Relaxed structures from a DFT study of the asymmetric 81° grain boundary (5 -2 2)/(-9 5 -6) in L10 TiAl

They can include metastable forms and reference structures, such as a clean host or a free molecule. Learned potentials proposed many of the starting structures, and made any amorphous part.

A form of the boundary (131 Al and 131 Ti atoms), relaxed in r2SCAN:
262
Lattice="9.8293 0 -0.0007 -3.254 12.9148 -0.0055 -1.2825 2.7301 33.5472" pbc="T T T"
Al 0 0 0
Al 4.915 0 0
Ti 0.845 2.692 0.221
Ti 5.752 2.683 0.224
Al 1.653 5.409 0.492
Al 6.566 5.406 0.484
Ti 2.461 8.139 0.774
Ti 7.367 8.135 0.779
Al -1.638 10.837 1.045
Al 3.274 10.84 1.043
Ti 2.454 0.61 1.261
Ti 7.365 0.611 1.27
Al 3.285 3.313 1.484
Al 8.203 3.308 1.484
Ti -0.816 6.026 1.749
Ti 4.106 6.035 1.751
Al -0.015 8.765 2.038
Al 4.902 8.763 2.048
Ti 0.809 11.463 2.324
Ti 5.731 11.464 2.309
Al -0.001 1.226 2.526
Al 4.915 1.216 2.529
Ti 0.821 3.928 2.737
Ti 5.736 3.91 2.725
Al 1.637 6.663 3.005
Al 6.53 6.675 2.987
Ti 2.42 9.386 3.329
Ti 7.334 9.396 3.358
Al -1.636 12.068 3.61
Al 3.272 12.068 3.605
Ti 2.463 1.834 3.762
Ti 7.373 1.843 3.777
Al 3.276 4.544 3.985
Al 8.19 4.531 3.998
Ti -0.853 7.262 4.234
Ti 4.058 7.307 4.291
Al -0.038 10.013 4.603
Al 4.872 10.02 4.631
Ti 0.811 12.686 4.89
Ti 5.745 12.689 4.852
Al -0.007 2.442 5.02
Al 4.922 2.447 5.033
Ti 5.747 5.177 5.146
Ti 0.808 5.172 5.21
Al 6.452 7.935 5.54
Al 1.589 7.943 5.586
Ti 2.404 10.643 5.943
Ti -2.52 10.658 6.011
Al -1.576 13.282 6.191
Al 3.313 13.29 6.193
Ti 2.418 2.966 6.282
Ti 7.363 3.056 6.285
Al 3.268 5.761 6.428
Al 8.127 5.773 6.51
Ti -0.937 8.417 6.675
Ti 3.896 8.632 6.939
Al 4.896 11.257 7.192
Al 0.099 11.279 7.316
Ti 9.125 0.999 7.381
Ti 4.229 1.082 7.429
Al 4.954 3.75 7.402
Al 0.053 3.653 7.459
Ti 0.75 6.36 7.6
Ti 5.645 6.394 7.608
Al 6.211 9.11 8.267
Ti 2.544 4.209 8.702
Ti 1.421 9.03 8.706
Ti 2.633 11.75 8.736
Ti 1.776 1.548 8.824
Al 6.694 1.607 8.754
Ti 7.544 4.338 8.842
Al -1.26 9.734 8.85
Al -2.552 11.91 8.76
Al 3.128 6.884 8.853
Ti -1.8 7.137 9.061
Ti 4.989 3.44 10.075
Al 0.137 3.465 10.092
Al 5.804 6.011 10.078
Ti 0.839 6.172 10.065
Ti 5.821 13.735 10.148
Al 4.188 0.876 10.181
Al 4.997 11.084 10.22
Ti 0.227 11.232 10.313
Ti 4.523 8.391 10.479
Al -0.336 8.449 10.858
Al 3.432 5.51 11.104
Al 7.485 2.842 11.229
Al -1.491 5.45 11.193
Ti 2.506 2.928 11.262
Ti -2.408 10.332 11.349
Ti 3.333 13.095 11.345
Al 2.598 10.344 11.375
Al -1.525 13.087 11.369
Ti 1.976 7.71 11.993
Al 6.776 7.669 11.962
Al 0.998 4.909 12.39
Ti 5.96 4.855 12.401
Ti 0.14 2.125 12.549
Al 5.03 2.216 12.508
Al 5.834 12.406 12.603
Ti 0.964 12.452 12.691
Ti 5.049 9.745 12.85
Al 0.171 9.795 12.959
Ti -0.584 7.012 13.21
Al 4.353 7.028 13.212
Ti 3.491 4.291 13.595
Al 8.399 4.258 13.602
Al 2.598 1.582 13.745
Ti 7.502 1.597 13.723
Ti -1.544 11.823 13.88
Al 3.42 11.805 13.895
Al -2.282 9.107 14.149
Ti 2.637 9.118 14.215
Al 1.859 6.391 14.54
Ti 6.774 6.396 14.559
Ti 1.013 3.655 14.801
Al 5.941 3.656 14.849
Al -3.115 13.859 15
Ti 1.804 13.885 14.99
Al 0.957 11.182 15.208
Ti 5.86 11.173 15.187
Ti 0.171 8.447 15.484
Al 5.101 8.466 15.47
Al -0.599 5.739 15.807
Ti 4.325 5.741 15.814
Al 3.474 3.021 16.069
Ti 8.402 3.006 16.076
Ti -0.65 13.237 16.236
Al 4.262 13.236 16.233
Al -1.495 10.538 16.442
Ti 3.424 10.528 16.474
Al 2.645 7.815 16.774
Ti 7.56 7.815 16.773
Ti 1.866 5.102 17.075
Al 6.786 5.092 17.106
Al 1.028 2.394 17.316
Ti 5.94 2.393 17.312
Ti -3.112 12.624 17.472
Al 1.816 12.609 17.479
Ti 0.965 9.889 17.734
Al 5.889 9.891 17.741
Al 0.189 7.164 18.078
Ti 5.12 7.183 18.064
Al 4.333 4.448 18.341
Ti -0.57 4.457 18.362
Al 8.405 1.771 18.549
Ti 3.486 1.745 18.558
Al -0.651 11.974 18.7
Ti 4.278 11.975 18.748
Ti -1.483 9.234 18.989
Al 3.431 9.239 19.008
Ti 2.653 6.512 19.334
Al 7.573 6.523 19.399
Al 1.871 3.824 19.654
Ti 6.834 3.807 19.669
Ti -2.212 14.033 19.826
Al 2.692 14.048 19.803
Al -3.109 11.371 19.946
Ti 1.799 11.339 19.953
Al 0.938 8.602 20.336
Ti 5.874 8.618 20.339
Al 5.119 5.835 20.59
Ti 0.241 5.885 20.699
Al -0.544 3.224 20.945
Ti 4.327 3.178 20.858
Al 0.26 13.414 21.041
Ti 5.15 13.505 20.999
Ti -0.669 10.775 21.148
Al 4.292 10.721 21.159
Ti 3.314 7.92 21.555
Al -1.486 7.961 21.587
Ti 1.957 2.535 22.204
Al 6.816 2.542 22.179
Al 2.692 5.286 22.173
Ti 7.699 5.298 22.199
Ti 2.784 12.702 22.286
Al -2.195 12.788 22.319
Al 1.859 10.12 22.444
Al 6.782 10.18 22.355
Al 5.627 7.181 22.69
Ti 0.767 7.239 23.07
Ti 5.064 4.398 23.235
Al 0.293 4.546 23.328
Ti -3.785 14.81 23.395
Al 1.103 14.754 23.368
Ti 4.452 9.458 23.483
Al -0.514 9.619 23.47
Ti 0.302 12.19 23.473
Al 5.153 12.165 23.457
Ti 7.09 8.493 24.487
Al 6.55 5.896 24.699
Al 2.163 8.746 24.695
Ti -2.254 11.292 24.706
Ti 3.514 14.082 24.724
Al 7.843 3.719 24.789
Ti 2.657 3.88 24.813
Ti 3.869 6.6 24.842
Ti 2.747 11.421 24.847
Al -1.404 14.023 24.794
Al -0.92 6.52 25.281
Ti -0.355 9.236 25.941
Ti 4.54 9.27 25.948
Al 0.337 11.88 26.146
Al 5.238 11.976 26.089
Ti 1.061 14.548 26.12
Al 5.192 4.351 26.232
Ti -3.835 14.631 26.167
Al 0.394 4.373 26.357
Ti 1.394 6.998 26.61
Ti 6.228 7.213 26.873
Al -2.837 9.857 27.039
Al 2.022 9.869 27.12
Ti -2.073 12.574 27.263
Ti 2.872 12.664 27.266
Al 1.977 2.34 27.355
Al 6.867 2.348 27.357
Ti 7.811 4.972 27.537
Ti 2.886 4.987 27.605
Al -1.162 7.695 28.008
Al 3.702 7.687 27.963
Ti 4.482 10.458 28.338
Ti -0.457 10.453 28.403
Al 0.368 13.183 28.516
Al 5.298 13.188 28.529
Ti -0.455 2.941 28.696
Ti 4.48 2.944 28.658
Al 0.419 5.61 28.917
Al 5.328 5.617 28.945
Ti 1.233 8.323 29.257
Ti 6.144 8.368 29.315
Al -2.9 11.099 29.55
Al 2.014 11.086 29.563
Ti -2.083 13.787 29.771
Ti 2.828 13.796 29.786
Al 2.018 3.562 29.944
Al 6.926 3.562 29.939
Ti -2.044 6.234 30.191
Ti 2.87 6.244 30.219
Al 3.653 8.966 30.543
Al -1.24 8.955 30.561
Ti -0.446 11.72 30.823
Ti 4.469 11.702 30.811
Al 0.375 14.414 31.019
Al 5.291 14.404 31.023
Ti -0.441 4.166 31.24
Ti 4.481 4.167 31.224
Al 0.389 6.867 31.5
Al 5.305 6.865 31.511
Ti 1.185 9.595 31.797
Ti 6.106 9.604 31.8
Al -2.913 12.322 32.064
Al 2.006 12.317 32.064
Ti -2.075 15.019 32.279
Ti 2.837 15.02 32.288
Al 2.016 4.79 32.506
Al 6.928 4.793 32.504
Ti -2.077 7.495 32.769
Ti 2.83 7.491 32.774
Al -1.276 10.223 33.064
Al 3.637 10.221 33.057
Ti -0.462 12.947 33.324
Ti 4.445 12.938 33.327
